Relaxed structures from a DFT study of the aqueous equilibrium [WO2(OH)2(H2O)2] + C6H6O3 ⇌ [WO2(C6H5O3)(OH)(H2O)] + 2 H2O; ligand, in any protonation state: maltolate

They can include metastable forms and fragments. Learned potentials proposed many of the starting structures.

A dissolved species (6 C, 8 H, 7 O and 1 W atoms, singlet), relaxed in B3LYP-D4 in a continuum of water:
22
pbc="F F F"
W 0.772 -0.43 2.356
C -2.891 0.403 -1.026
C -1.434 0.661 -1.12
O -1.036 1.219 -2.287
C 0.237 1.52 -2.549
C 1.243 1.283 -1.658
C 0.896 0.699 -0.414
O 1.708 0.405 0.534
C -0.483 0.396 -0.164
O -0.731 -0.148 1.027
H -3.214 -0.256 -1.848
H -3.131 -0.071 -0.067
H -3.452 1.348 -1.113
H 0.365 1.964 -3.536
H 2.274 1.538 -1.904
O 2.576 -0.918 2.805
O -0.213 -1.499 3.318
O 0.732 1.088 3.195
O 1.093 -2.364 0.996
H 2.883 -1.798 2.533
H 1.537 -2.213 0.144
H 0.266 -2.826 0.779

A dissolved species (6 C, 6 H, 6 O and 1 W atoms, singlet), relaxed in B3LYP-D4 in a continuum of water:
19
pbc="F F F"
W 1.07 -2.48 0.724
C -1.932 1.632 0.964
C -0.885 1.248 -0.011
O -0.674 2.143 -1.002
C 0.227 1.965 -1.967
C 1.017 0.852 -2.035
C 0.844 -0.12 -1.026
O 1.495 -1.232 -0.919
C -0.125 0.101 -0.004
O -0.198 -0.878 0.897
H -2.886 1.814 0.444
H -1.646 2.564 1.481
H -2.067 0.836 1.706
H 0.253 2.797 -2.671
H 1.747 0.733 -2.835
O 0.101 -3.143 2.227
O 0.926 -3.859 -0.317
O 2.699 -2.375 1.313
H 0.035 -2.598 3.029

A dissolved species (6 C, 8 H, 7 O and 1 W atoms, singlet), relaxed in B3LYP-D4 in a continuum of water:
22
pbc="F F F"
W 2.387 -0.848 0.063
C -2.584 -1.716 -0.085
C -1.831 -0.467 -0.349
O -2.602 0.592 -0.69
C -2.097 1.796 -0.965
C -0.758 2.055 -0.923
C 0.109 0.989 -0.575
O 1.387 1.055 -0.49
C -0.469 -0.291 -0.285
O 0.406 -1.242 0.043
H -1.896 -2.522 0.197
H -3.146 -2.017 -0.983
H -3.31 -1.557 0.729
H -2.87 2.522 -1.217
H -0.378 3.05 -1.153
O 3.854 0.322 0.467
O 2.75 -1.287 -1.577
O 2.796 -2.254 1.004
O 1.729 0.057 2.195
H 4.032 1.064 -0.133
H 1.584 1.018 2.184
H 0.905 -0.321 2.543

A dissolved species (6 C, 8 H, 7 O and 1 W atoms, singlet), relaxed in B3LYP-D4 in a continuum of water:
22
pbc="F F F"
W 1.844 -1.03 -1.374
C -2.975 0.091 0.017
C -1.693 0.787 0.278
O -1.803 1.918 1.011
C -0.76 2.675 1.344
C 0.517 2.361 0.97
C 0.699 1.189 0.206
O 1.836 0.738 -0.216
C -0.44 0.399 -0.149
O -0.166 -0.669 -0.879
H -2.799 -0.813 -0.578
H -3.457 -0.189 0.968
H -3.667 0.753 -0.528
H -1.046 3.545 1.936
H 1.354 2.996 1.259
O 1.305 -2.778 -1.945
O 3.526 -1.213 -0.941
O 1.873 -0.267 -2.93
O 1.548 -1.971 0.803
H 1.349 -3.515 -1.314
H 2.247 -2.581 1.088
H 0.707 -2.426 0.971

A dissolved species with 12 outer waters (6 C, 32 H, 19 O and 1 W atoms, singlet), relaxed in B3LYP-D4 in a continuum of water:
58
pbc="F F F"
W 0.384 -1.285 -1.576
C -4.645 -0.879 -1.489
C -3.611 0.182 -1.543
O -4.096 1.444 -1.505
C -3.312 2.522 -1.531
C -1.952 2.435 -1.598
C -1.379 1.141 -1.633
O -0.123 0.875 -1.669
C -2.25 0.004 -1.622
O -1.64 -1.177 -1.667
H -4.176 -1.867 -1.554
H -5.36 -0.758 -2.32
H -5.209 -0.809 -0.545
H -3.881 3.451 -1.491
H -1.335 3.334 -1.611
O 2.099 -0.647 -0.976
O 0.733 -1.331 -3.278
O 0.36 -2.962 -1.087
O -0.13 -0.833 0.626
H 2.382 -0.912 -0.057
H -0.127 0.115 0.923
H -1.035 -1.181 0.888
O -1.46 -3.213 3.315
H -0.819 -3.577 2.65
H -0.911 -2.747 3.964
O 2.223 2.042 0.169
H 2.18 1.245 -0.396
H 2.349 2.81 -0.443
O 2.483 -1.309 1.602
H 1.508 -1.231 1.624
H 2.833 -0.478 2.013
O 2.844 -3.917 2.312
H 2.823 -2.943 2.148
H 2.917 -4.011 3.274
O 3.479 1.1 2.412
H 3.071 1.506 3.192
H 3.086 1.572 1.639
O 3.726 0.397 -2.936
H 3.24 -0.02 -2.187
H 4.486 0.836 -2.527
O 0.218 -4.26 1.428
H 0.221 -3.789 0.568
H 1.147 -4.196 1.751
O -0.109 1.737 1.49
H 0.156 1.759 2.422
H 0.712 1.981 0.986
O -2.908 1.182 1.691
H -1.983 1.468 1.545
H -3.159 1.581 2.537
O -2.55 -1.557 1.406
H -2.296 -2.051 2.219
H -2.79 -0.642 1.675
O 1.655 2.194 -3.432
H 0.976 1.781 -2.86
H 2.426 1.584 -3.348
O 2.511 4.063 -1.652
H 2.172 3.483 -2.383
H 1.847 4.761 -1.55

A dissolved species with 12 outer waters (6 C, 32 H, 19 O and 1 W atoms, singlet), relaxed in B3LYP-D4 in a continuum of water:
58
pbc="F F F"
W 0.66 -1.781 -0.621
C -4.203 -0.725 0.143
C -3.243 -0.121 -0.813
O -3.745 0.892 -1.557
C -3.02 1.551 -2.463
C -1.711 1.257 -2.71
C -1.12 0.208 -1.96
O 0.094 -0.188 -2.046
C -1.933 -0.485 -1.003
O -1.313 -1.462 -0.347
H -3.717 -1.53 0.705
H -5.074 -1.131 -0.396
H -4.567 0.04 0.848
H -3.592 2.333 -2.963
H -1.145 1.818 -3.453
O 2.408 -1.211 -0.954
O 0.494 -3.007 -1.874
O 0.799 -2.713 0.867
O 0.685 0.106 0.668
H 2.69 -0.293 -1.3
H 0.776 0.984 0.202
H -0.08 0.196 1.318
O 3.045 1.106 -1.896
H 2.762 0.974 -2.835
H 2.361 1.682 -1.487
O 1.735 4.041 1.556
H 1.817 3.445 2.349
H 1.073 4.704 1.804
O 1.63 -2.186 -4.335
H 1.219 -2.476 -3.491
H 0.992 -2.44 -5.019
O 2.916 0.121 2.341
H 2.846 -0.773 2.746
H 2.183 0.119 1.686
O 2.278 0.495 -4.465
H 2.003 -0.454 -4.413
H 1.47 0.975 -4.699
O 1.047 2.465 -0.513
H 0.267 2.813 -0.972
H 1.259 3.108 0.217
O -1.309 0.224 2.381
H -1.068 0.709 3.2
H -1.348 -0.729 2.631
O -1.873 -3.052 -3.428
H -1.064 -3.016 -2.876
H -2.194 -2.139 -3.449
O 2.451 -2.529 3.106
H 1.844 -2.647 2.341
H 1.884 -2.629 3.886
O -1.181 -2.5 2.84
H -1.98 -2.952 2.528
H -0.511 -2.661 2.14
O 2.028 2.354 3.665
H 2.363 1.512 3.268
H 1.146 2.131 4.031
O -0.551 1.719 4.627
H -1.113 2.498 4.764
H -0.568 1.249 5.476
